Relaxed surfaces of ScNi12Sn3 (P4/mmm)

Miller indices refer to the conventional cell with roughly a = 3.7 Å, c = 14.8 Å. A slab's termination, or an adsorbate's site, needn't be the most stable one. Unless it was free, the lattice is the bulk crystal's, which may come from another functional.

A (114) slab (60 Ni, 5 Sc and 15 Sn atoms, net moment 12.3 μB), relaxed in r2SCAN:
80
Lattice="5.2235 0 0 0 18.0075 0 0 0 23.4259" pbc="T T F"
Sn 0 3.017 7.198
Sn 2.612 7.491 7.226
Sn 0 11.948 7.23
Sc 2.612 16.478 7.278
Ni 2.612 3.02 7.543
Ni 1.252 0.726 7.573
Ni 3.972 0.726 7.573
Ni 1.346 5.222 7.561
Ni 3.877 5.222 7.561
Ni 0 7.523 7.577
Ni 1.274 9.71 7.582
Ni 3.95 9.71 7.582
Ni 2.612 12.012 7.589
Ni 1.33 14.185 7.568
Ni 3.893 14.185 7.568
Ni 0 16.508 7.567
Ni 2.612 15.008 9.54
Ni 1.346 17.211 9.537
Ni 3.877 17.211 9.537
Ni 0 1.512 9.595
Sn 2.612 1.482 9.594
Ni 1.282 3.709 9.564
Ni 3.941 3.709 9.564
Sn 0 5.972 9.609
Ni 2.612 5.999 9.578
Ni 1.326 8.213 9.596
Ni 3.897 8.213 9.596
Ni 0 10.485 9.594
Sn 2.612 10.469 9.628
Ni 1.273 12.694 9.594
Ni 3.951 12.694 9.594
Sc 0 14.973 9.599
Ni 1.308 2.203 11.711
Ni 3.916 2.203 11.711
Ni 0 4.458 11.713
Sn 2.612 4.458 11.713
Ni 1.308 6.713 11.715
Ni 3.916 6.713 11.715
Sn 0 8.974 11.747
Ni 2.612 8.954 11.728
Ni 1.311 11.214 11.73
Ni 3.912 11.214 11.73
Ni 0 13.462 11.713
Sc 2.612 13.462 11.713
Ni 1.311 15.71 11.696
Ni 3.912 15.71 11.696
Sn 0 17.95 11.679
Ni 2.612 17.97 11.698
Ni 1.326 0.703 13.83
Ni 3.897 0.703 13.83
Sn 0 2.944 13.817
Ni 2.612 2.917 13.847
Ni 0 7.404 13.83
Sn 2.612 7.434 13.832
Sc 0 11.951 13.827
Ni 1.273 14.23 13.832
Ni 3.951 14.23 13.832
Ni 0 16.438 13.832
Sn 2.612 16.455 13.797
Ni 1.282 5.207 13.862
Ni 3.941 5.207 13.862
Ni 1.346 9.713 13.889
Ni 3.877 9.713 13.889
Ni 2.612 11.915 13.886
Ni 0 1.393 15.849
Ni 2.612 14.912 15.837
Ni 1.274 17.214 15.844
Ni 3.95 17.214 15.844
Ni 1.346 3.695 15.865
Ni 3.877 3.695 15.865
Ni 2.612 5.896 15.883
Ni 1.252 8.19 15.853
Ni 3.972 8.19 15.853
Ni 0 10.415 15.859
Ni 1.33 12.739 15.858
Ni 3.893 12.739 15.858
Sc 2.612 10.446 16.148
Sn 2.612 1.425 16.2
Sn 0 5.899 16.228
Sn 0 14.976 16.196

A (113) slab (60 Ni, 5 Sc and 15 Sn atoms, net moment 11.1 μB), relaxed in r2SCAN with the first 32 atoms held:
80
Lattice="5.2235 0 0 2.6117 16.6289 0 0 0 26.1268" pbc="T T F"
Sn 2.612 5.238 10.905
Ni 5.223 5.238 10.905
Ni 1.306 2.998 11.19
Ni 3.918 2.998 11.19
Ni 2.612 0.78 11.485
Sn 5.223 0.76 11.475
Ni 3.918 15.163 11.766
Ni 6.529 15.163 11.766
Ni 2.612 12.937 12.057
Sc 5.223 12.937 12.057
Ni 3.918 10.711 12.349
Ni 6.529 10.711 12.349
Sn 2.612 8.485 12.64
Ni 5.223 8.466 12.63
Ni 1.306 6.247 12.925
Ni 3.918 6.247 12.925
Ni 2.612 4.007 13.209
Sn 5.223 4.007 13.209
Ni 1.306 1.768 13.493
Ni 3.918 1.768 13.493
Ni 2.612 16.178 13.789
Sn 5.223 16.159 13.778
Ni 3.918 13.932 14.069
Ni 6.529 13.932 14.069
Sc 2.612 11.707 14.361
Ni 5.223 11.707 14.361
Ni 3.918 9.481 14.652
Ni 6.529 9.481 14.652
Ni 2.612 7.235 14.933
Sn 5.223 7.254 14.944
Ni 1.306 5.016 15.229
Ni 3.918 5.016 15.229
Sc 5.223 15.395 7.466
Ni 2.612 15.221 7.715
Sn 2.612 10.86 7.792
Ni 3.967 13.101 7.874
Ni 6.48 13.101 7.874
Ni 5.223 10.949 8.145
Sn 5.223 6.442 8.356
Ni 3.885 8.684 8.43
Ni 6.562 8.684 8.43
Ni 2.612 6.517 8.694
Sn 2.612 2.037 8.943
Ni 1.258 4.244 8.988
Ni 3.966 4.244 8.988
Ni 5.223 2.051 9.243
Ni 3.952 16.454 9.435
Ni 6.495 16.454 9.435
Ni 5.223 14.218 9.736
Sc 2.612 14.16 9.821
Ni 3.884 11.891 10.049
Ni 6.563 11.891 10.049
Ni 2.612 9.706 10.322
Sn 5.223 9.694 10.368
Ni 1.284 7.45 10.614
Ni 3.94 7.45 10.614
Sn 2.612 2.783 15.48
Ni 5.223 2.751 15.517
Ni 1.282 0.574 15.798
Ni 3.942 0.574 15.798
Sn 2.612 14.955 16.031
Ni 5.223 14.953 16.099
Ni 3.973 12.748 16.346
Ni 6.474 12.748 16.346
Ni 2.612 10.391 16.719
Sc 5.223 10.412 16.701
Ni 1.391 8.185 16.864
Ni 3.833 8.185 16.864
Ni 5.223 5.957 17.156
Ni 1.264 3.778 17.417
Ni 3.959 3.778 17.417
Sn 2.612 5.97 17.51
Ni 2.612 1.53 17.708
Ni 3.937 16.011 17.978
Ni 6.51 16.011 17.978
Sn 5.223 1.612 18.074
Ni 2.612 13.822 18.27
Ni 3.824 11.721 18.436
Ni 6.623 11.721 18.436
Sn 5.223 13.894 18.659

A (112) slab (60 Ni, 5 Sc and 15 Sn atoms, net moment 10.3 μB), relaxed in r2SCAN:
80
Lattice="5.2235 0 0 0 15.5697 0 0 0 28.427" pbc="T T F"
Sn 2.612 9.221 7.829
Ni 1.251 11.422 7.758
Ni 3.973 11.422 7.758
Ni 0 9.379 8.225
Ni 1.317 7.264 8.841
Ni 3.906 7.264 8.841
Sn 0 5.05 9.063
Sc 2.612 13.087 9.23
Ni 2.612 5.191 9.425
Ni 0 12.822 9.355
Ni 1.268 3.015 10.025
Ni 3.956 3.015 10.025
Ni 1.389 10.743 9.958
Ni 3.834 10.743 9.958
Sn 2.612 0.821 10.259
Ni 2.612 8.591 10.535
Ni 0 0.876 10.552
Sn 0 8.618 10.612
Ni 1.316 14.261 11.071
Ni 3.907 14.261 11.071
Ni 1.276 6.42 11.173
Ni 3.948 6.42 11.173
Ni 2.612 12.112 11.703
Ni 0 4.301 11.757
Sn 2.612 4.287 11.809
Sc 0 12.069 11.766
Ni 1.32 2.086 12.341
Ni 3.904 2.086 12.341
Ni 1.314 9.905 12.397
Ni 3.909 9.905 12.397
Sn 0 15.491 12.941
Ni 2.612 15.537 12.901
Ni 0 7.73 13.028
Sn 2.612 7.726 13.013
Ni 1.301 5.582 13.642
Ni 3.923 5.582 13.642
Ni 1.321 13.355 13.569
Ni 3.902 13.355 13.569
Sn 0 3.404 14.214
Ni 2.612 3.404 14.214
Ni 0 11.189 14.214
Sc 2.612 11.189 14.214
Ni 1.301 1.226 14.785
Ni 3.923 1.226 14.785
Ni 1.321 9.023 14.858
Ni 3.902 9.023 14.858
Ni 0 14.647 15.399
Sn 2.612 14.651 15.414
Ni 2.612 6.84 15.526
Sn 0 6.886 15.487
Ni 1.314 12.472 16.03
Ni 3.909 12.472 16.03
Ni 1.32 4.722 16.086
Ni 3.904 4.722 16.086
Sn 2.612 2.521 16.618
Ni 0 2.506 16.67
Sc 0 10.308 16.661
Ni 2.612 10.266 16.724
Ni 1.276 0.387 17.254
Ni 3.948 0.387 17.254
Ni 1.316 8.117 17.356
Ni 3.907 8.117 17.356
Sn 0 13.759 17.815
Ni 0 5.931 17.875
Ni 2.612 13.786 17.892
Sn 2.612 5.986 18.169
Ni 1.268 3.793 18.402
Ni 3.956 3.793 18.402
Ni 1.389 11.634 18.469
Ni 3.834 11.634 18.469
Ni 2.612 1.616 19.002
Ni 0 9.555 19.072
Sc 2.612 9.29 19.197
Sn 0 1.758 19.364
Ni 1.317 15.113 19.586
Ni 3.906 15.113 19.586
Ni 0 12.998 20.202
Sn 2.612 13.157 20.598
Ni 1.251 10.955 20.669
Ni 3.973 10.955 20.669

A (001) slab (12 Ni, 1 Sc and 3 Sn atoms, net moment 1.6 μB), relaxed in r2SCAN with the first 8 atoms held:
16
Lattice="3.6936 0 0 0 3.6936 0 0 0 27.7408" pbc="T T F"
Ni 1.847 0 11.102
Ni 0 1.847 11.102
Sn 0 0 12.928
Ni 1.847 1.847 12.95
Ni 1.847 0 14.768
Ni 0 1.847 14.768
Sn 0 0 16.61
Ni 1.847 1.847 16.61
Ni 1.847 0 7.518
Ni 0 1.847 7.518
Ni 1.847 1.847 9.249
Sc 0 0 9.274
Ni 1.847 0 18.451
Ni 0 1.847 18.451
Ni 1.847 1.847 20.084
Sn 0 0 20.415
